Relaxed structures from a DFT study of Sn on W's site in free-standing monolayer 2H-WSe2

They can include metastable forms and reference structures, such as a clean host or a free molecule. Learned potentials proposed many of the starting structures, and made any amorphous part.

A slab (Se72SnW35, charge +1, net moment 3 μB), relaxed in rev-vdW-DF2:
108
Lattice="19.8263 0 0 -9.9132 17.1701 0 0 0 19" pbc="T T F"
Se 3.304 1.908 7.837
Se 6.619 1.911 7.818
Se 9.913 1.912 7.812
Se 13.207 1.911 7.817
Se 16.522 1.908 7.836
Se 0 2.098 7.817
Se 4.964 4.777 7.818
Se 8.263 4.771 7.819
Se 11.563 4.771 7.818
Se 14.862 4.777 7.817
Se -1.67 4.853 7.785
Se 1.67 4.853 7.786
Se -3.312 7.649 7.815
Se 3.312 7.648 7.815
Se 6.612 7.629 7.812
Se 9.913 7.628 7.819
Se 13.214 7.629 7.812
Se 0 7.658 7.821
Se -4.945 10.478 7.815
Se -1.647 10.496 7.811
Se 1.647 10.496 7.811
Se 4.945 10.477 7.815
Se 8.258 10.482 7.818
Se 11.568 10.482 7.818
Se -6.545 13.297 7.786
Se -3.281 13.341 7.821
Se 0 13.349 7.811
Se 3.281 13.341 7.821
Se 6.545 13.297 7.785
Se 9.913 13.355 7.836
Se -8.096 16.121 7.817
Se 8.096 16.121 7.816
Se -4.875 16.19 7.786
Se -1.633 16.214 7.815
Se 1.633 16.214 7.815
Se 4.875 16.19 7.785
Sn 0 0 9.498
W 9.913 0.008 9.5
W 4.97 2.87 9.501
W 8.268 2.861 9.501
W 11.558 2.861 9.5
W 14.856 2.87 9.5
W -1.708 3.013 9.5
W 1.708 3.012 9.5
W -3.31 5.749 9.5
W 0 5.749 9.5
W 3.31 5.749 9.501
W 6.612 5.73 9.501
W 9.913 5.723 9.501
W 13.214 5.73 9.5
W -1.658 8.601 9.5
W 1.658 8.601 9.5
W 4.964 8.581 9.501
W 8.257 8.579 9.5
W 11.57 8.579 9.5
W 14.863 8.581 9.5
W -6.589 11.43 9.5
W -3.294 11.434 9.5
W 0 11.447 9.5
W 3.294 11.434 9.5
W 6.59 11.429 9.5
W 9.913 11.431 9.5
W -8.158 14.184 9.5
W 8.158 14.184 9.5
W -4.935 14.296 9.5
W -1.636 14.306 9.5
W 1.636 14.306 9.5
W 4.934 14.296 9.5
W -6.45 17.143 9.501
W 6.45 17.143 9.499
W -3.28 17.162 9.501
W 3.28 17.162 9.5
Se 3.304 1.908 11.164
Se 6.619 1.911 11.183
Se 9.913 1.912 11.189
Se 13.207 1.911 11.183
Se 16.522 1.907 11.163
Se 0 2.097 11.182
Se 4.964 4.777 11.183
Se 8.264 4.771 11.183
Se 11.563 4.771 11.182
Se 14.862 4.777 11.183
Se -1.67 4.853 11.215
Se 1.67 4.853 11.215
Se -3.312 7.649 11.186
Se 3.312 7.648 11.186
Se 6.612 7.629 11.189
Se 9.913 7.628 11.182
Se 13.214 7.629 11.189
Se 0 7.658 11.18
Se -4.945 10.478 11.186
Se -1.647 10.496 11.19
Se 1.647 10.496 11.189
Se 4.945 10.478 11.186
Se 8.258 10.483 11.183
Se 11.568 10.483 11.183
Se -6.545 13.298 11.215
Se -3.281 13.341 11.18
Se 0 13.349 11.189
Se 3.281 13.341 11.179
Se 6.545 13.298 11.214
Se 9.913 13.355 11.164
Se -8.097 16.121 11.182
Se 8.097 16.122 11.181
Se -4.876 16.19 11.215
Se -1.633 16.214 11.186
Se 1.633 16.214 11.186
Se 4.876 16.19 11.214

A slab (Se72SnW35, net moment 2 μB), relaxed in rev-vdW-DF2:
108
Lattice="19.8263 0 0 -9.9132 17.1701 0 0 0 19" pbc="T T F"
Se 3.301 1.905 7.843
Se 6.616 1.906 7.822
Se 9.913 1.908 7.814
Se 13.21 1.906 7.82
Se 16.526 1.906 7.84
Se 0.001 2.102 7.83
Se 4.96 4.776 7.821
Se 8.262 4.767 7.82
Se 11.564 4.767 7.819
Se 14.867 4.776 7.819
Se -1.668 4.861 7.783
Se 1.668 4.861 7.784
Se 6.61 7.627 7.815
Se 9.913 7.626 7.819
Se 13.216 7.627 7.814
Se -3.31 7.653 7.813
Se 0 7.662 7.821
Se 3.31 7.652 7.814
Se -4.942 10.476 7.813
Se -1.646 10.497 7.81
Se 1.646 10.497 7.81
Se 4.942 10.476 7.812
Se 8.255 10.479 7.821
Se 11.571 10.48 7.821
Se -6.545 13.295 7.787
Se -3.282 13.34 7.823
Se -0.001 13.347 7.81
Se 3.281 13.339 7.821
Se 6.545 13.294 7.785
Se 9.914 13.341 7.838
Se -8.109 16.119 7.831
Se 8.11 16.119 7.829
Se -4.878 16.184 7.785
Se -1.634 16.21 7.815
Se 1.633 16.21 7.814
Se 4.878 16.184 7.782
Sn 0 0.003 9.504
W 9.913 0.003 9.5
W 4.965 2.866 9.502
W 8.268 2.858 9.501
W 11.559 2.858 9.499
W 14.862 2.866 9.498
W -1.705 3.026 9.499
W 1.705 3.026 9.501
W 6.611 5.727 9.501
W 9.913 5.72 9.5
W 13.216 5.727 9.499
W -3.305 5.758 9.499
W 0 5.757 9.5
W 3.305 5.758 9.501
W -1.658 8.604 9.499
W 1.658 8.604 9.5
W 4.96 8.583 9.5
W 8.257 8.574 9.5
W 11.569 8.574 9.5
W 14.867 8.583 9.499
W -6.578 11.425 9.5
W -3.293 11.431 9.5
W 0 11.447 9.499
W 3.293 11.431 9.499
W 6.578 11.425 9.499
W 9.913 11.429 9.5
W -8.161 14.174 9.501
W 8.161 14.174 9.499
W -4.935 14.293 9.501
W -1.634 14.303 9.5
W 1.634 14.303 9.499
W 4.934 14.293 9.498
W -6.448 17.135 9.502
W 6.448 17.135 9.499
W -3.28 17.152 9.501
W 3.28 17.152 9.498
Se 3.301 1.906 11.16
Se 6.616 1.906 11.18
Se 9.914 1.908 11.186
Se 13.21 1.906 11.177
Se 16.525 1.905 11.157
Se -0.001 2.104 11.172
Se 4.96 4.777 11.18
Se 8.262 4.767 11.18
Se 11.565 4.767 11.179
Se 14.867 4.776 11.178
Se -1.668 4.861 11.216
Se 1.668 4.862 11.217
Se 6.61 7.627 11.185
Se 9.913 7.626 11.181
Se 13.216 7.627 11.185
Se -3.31 7.652 11.185
Se 0 7.663 11.178
Se 3.31 7.653 11.186
Se -4.941 10.476 11.187
Se -1.646 10.497 11.189
Se 1.646 10.497 11.188
Se 4.941 10.476 11.187
Se 8.255 10.479 11.178
Se 11.571 10.479 11.179
Se -6.544 13.294 11.215
Se -3.281 13.339 11.178
Se 0.001 13.347 11.189
Se 3.282 13.339 11.176
Se 6.544 13.294 11.213
Se 9.912 13.341 11.162
Se -8.108 16.118 11.173
Se 8.107 16.118 11.172
Se -4.878 16.184 11.218
Se -1.633 16.21 11.186
Se 1.634 16.21 11.184
Se 4.877 16.184 11.215

A slab (Se72SnW35, charge -1, net moment 1 μB), relaxed in rev-vdW-DF2:
108
Lattice="19.8263 0 0 -9.9132 17.1701 0 0 0 19" pbc="T T F"
Se 3.321 1.918 7.83
Se 6.622 1.906 7.825
Se 9.916 1.908 7.819
Se 13.217 1.904 7.823
Se -0.002 2.1 7.828
Se 1.668 4.846 7.796
Se 4.963 4.779 7.826
Se 8.265 4.769 7.822
Se 11.569 4.768 7.824
Se 14.873 4.773 7.823
Se -1.664 4.87 7.777
Se 6.611 7.63 7.82
Se 9.915 7.628 7.822
Se 13.22 7.629 7.819
Se -3.308 7.656 7.817
Se 0.004 7.663 7.823
Se 3.31 7.651 7.814
Se -4.941 10.483 7.814
Se -1.647 10.499 7.813
Se 1.645 10.497 7.814
Se 4.942 10.477 7.814
Se 8.256 10.483 7.825
Se 11.574 10.482 7.824
Se -6.555 13.304 7.796
Se -3.285 13.344 7.824
Se -0.003 13.347 7.813
Se 3.278 13.336 7.823
Se 6.549 13.301 7.793
Se 9.913 13.337 7.832
Se -8.119 16.133 7.828
Se 8.095 16.121 7.828
Se -4.889 16.196 7.798
Se -1.636 16.209 7.815
Se 1.629 16.208 7.817
Se 4.864 16.177 7.776
Se 16.546 1.894 7.858
W 9.91 -0.001 9.502
W 4.97 2.867 9.503
W 8.272 2.862 9.503
W 11.565 2.857 9.501
W 14.869 2.862 9.5
W -1.681 3.047 9.5
W 1.732 2.993 9.502
W 6.615 5.728 9.503
W 9.916 5.722 9.502
W 13.222 5.726 9.501
W -3.3 5.76 9.501
W -0.005 5.759 9.501
W 3.305 5.763 9.502
W -4.957 8.589 9.501
W -1.654 8.607 9.501
W 1.661 8.604 9.502
W 4.956 8.585 9.502
W 8.26 8.577 9.502
W 11.571 8.576 9.502
W -6.576 11.428 9.502
W -3.293 11.436 9.502
W -0.001 11.448 9.502
W 3.293 11.43 9.502
W 6.575 11.427 9.501
W 9.916 11.433 9.502
W -8.185 14.192 9.501
W 8.182 14.172 9.5
W -4.934 14.295 9.502
W -1.637 14.304 9.502
W 1.633 14.3 9.501
W 4.924 14.294 9.5
W 3.276 17.148 9.5
W 6.433 17.103 9.499
Sn -9.902 17.168 9.499
W -6.472 17.168 9.502
W -3.273 17.151 9.503
Se 16.546 1.893 11.142
Se 3.32 1.918 11.174
Se 6.622 1.906 11.181
Se 9.917 1.907 11.185
Se 13.218 1.903 11.178
Se -0.004 2.099 11.173
Se 1.667 4.846 11.207
Se 4.962 4.779 11.18
Se 8.265 4.769 11.183
Se 11.57 4.767 11.18
Se 14.874 4.772 11.179
Se -1.665 4.869 11.224
Se 6.611 7.63 11.185
Se 9.916 7.628 11.182
Se 13.22 7.628 11.184
Se -3.308 7.655 11.185
Se 0.004 7.662 11.18
Se 3.31 7.651 11.19
Se -4.941 10.482 11.189
Se -1.647 10.499 11.19
Se 1.646 10.497 11.189
Se 4.942 10.478 11.19
Se 8.256 10.484 11.179
Se 11.574 10.482 11.18
Se -6.556 13.305 11.208
Se -3.285 13.344 11.18
Se -0.002 13.347 11.19
Se 3.279 13.336 11.179
Se 6.549 13.303 11.208
Se 9.912 13.338 11.17
Se -8.122 16.134 11.174
Se 8.095 16.123 11.171
Se -4.889 16.196 11.207
Se -1.635 16.209 11.19
Se 1.63 16.208 11.185
Se 4.865 16.177 11.224

A slab (Se72SnW35, charge -2), relaxed in rev-vdW-DF2:
108
Lattice="19.8263 0 0 -9.9132 17.1701 0 0 0 19" pbc="T T F"
Se 3.309 1.91 7.839
Se 6.616 1.905 7.825
Se 9.913 1.907 7.82
Se 13.21 1.905 7.823
Se 16.519 1.911 7.836
Se 0.001 2.089 7.825
Se -1.665 4.85 7.789
Se 1.666 4.849 7.791
Se 4.957 4.777 7.825
Se 8.261 4.769 7.824
Se 11.565 4.77 7.823
Se 14.869 4.778 7.823
Se 6.608 7.632 7.821
Se 9.913 7.632 7.823
Se 13.219 7.632 7.82
Se -3.306 7.653 7.814
Se 0 7.66 7.823
Se 3.307 7.652 7.815
Se -4.939 10.481 7.815
Se -1.645 10.497 7.813
Se 1.645 10.497 7.813
Se 4.94 10.48 7.814
Se 8.255 10.488 7.824
Se 11.572 10.488 7.825
Se -6.546 13.303 7.791
Se -3.28 13.341 7.824
Se 0 13.347 7.813
Se 3.28 13.34 7.822
Se 6.547 13.303 7.789
Se 9.914 13.351 7.838
Se -8.105 16.126 7.827
Se 8.107 16.126 7.824
Se -4.881 16.189 7.792
Se -1.633 16.208 7.815
Se 1.633 16.208 7.813
Se 4.881 16.189 7.789
Sn -0.001 0.002 9.497
W 4.962 2.865 9.502
W 8.267 2.861 9.502
W 11.56 2.861 9.501
W 14.865 2.865 9.499
W -1.712 3.004 9.499
W 1.713 3.003 9.5
W 6.611 5.729 9.502
W 9.913 5.724 9.502
W 13.216 5.729 9.501
W -3.299 5.764 9.5
W 0 5.757 9.5
W 3.3 5.763 9.501
W -4.952 8.587 9.501
W -1.656 8.605 9.501
W 1.657 8.605 9.501
W 4.953 8.587 9.501
W 8.257 8.581 9.501
W 11.569 8.581 9.502
W -6.571 11.431 9.501
W -3.289 11.433 9.502
W 0 11.447 9.501
W 3.29 11.433 9.5
W 6.572 11.431 9.5
W 9.914 11.441 9.501
W -8.167 14.186 9.5
W 8.168 14.186 9.499
W -4.927 14.292 9.502
W -1.633 14.303 9.501
W 1.633 14.303 9.5
W 4.928 14.292 9.499
W -3.272 17.146 9.502
W 3.273 17.146 9.499
W -6.456 17.152 9.501
W 0 17.166 9.501
W 6.457 17.152 9.498
Se 3.307 1.91 11.163
Se 6.616 1.905 11.178
Se 9.914 1.907 11.182
Se 13.212 1.904 11.176
Se 16.519 1.909 11.16
Se 0 2.088 11.173
Se -1.666 4.848 11.21
Se 1.665 4.848 11.211
Se 4.957 4.777 11.178
Se 8.261 4.769 11.181
Se 11.566 4.769 11.18
Se 14.87 4.777 11.176
Se 6.608 7.632 11.183
Se 9.913 7.632 11.18
Se 13.219 7.632 11.182
Se -3.306 7.652 11.187
Se 0 7.659 11.179
Se 3.306 7.652 11.188
Se -4.939 10.481 11.188
Se -1.645 10.497 11.189
Se 1.646 10.497 11.189
Se 4.94 10.481 11.187
Se 8.255 10.489 11.177
Se 11.572 10.489 11.178
Se -6.547 13.304 11.211
Se -3.28 13.341 11.179
Se 0.001 13.347 11.189
Se 3.281 13.341 11.177
Se 6.547 13.304 11.209
Se 9.913 13.352 11.162
Se -8.107 16.127 11.173
Se 8.107 16.127 11.171
Se -4.882 16.189 11.211
Se -1.633 16.208 11.188
Se 1.634 16.208 11.187
Se 4.883 16.189 11.208
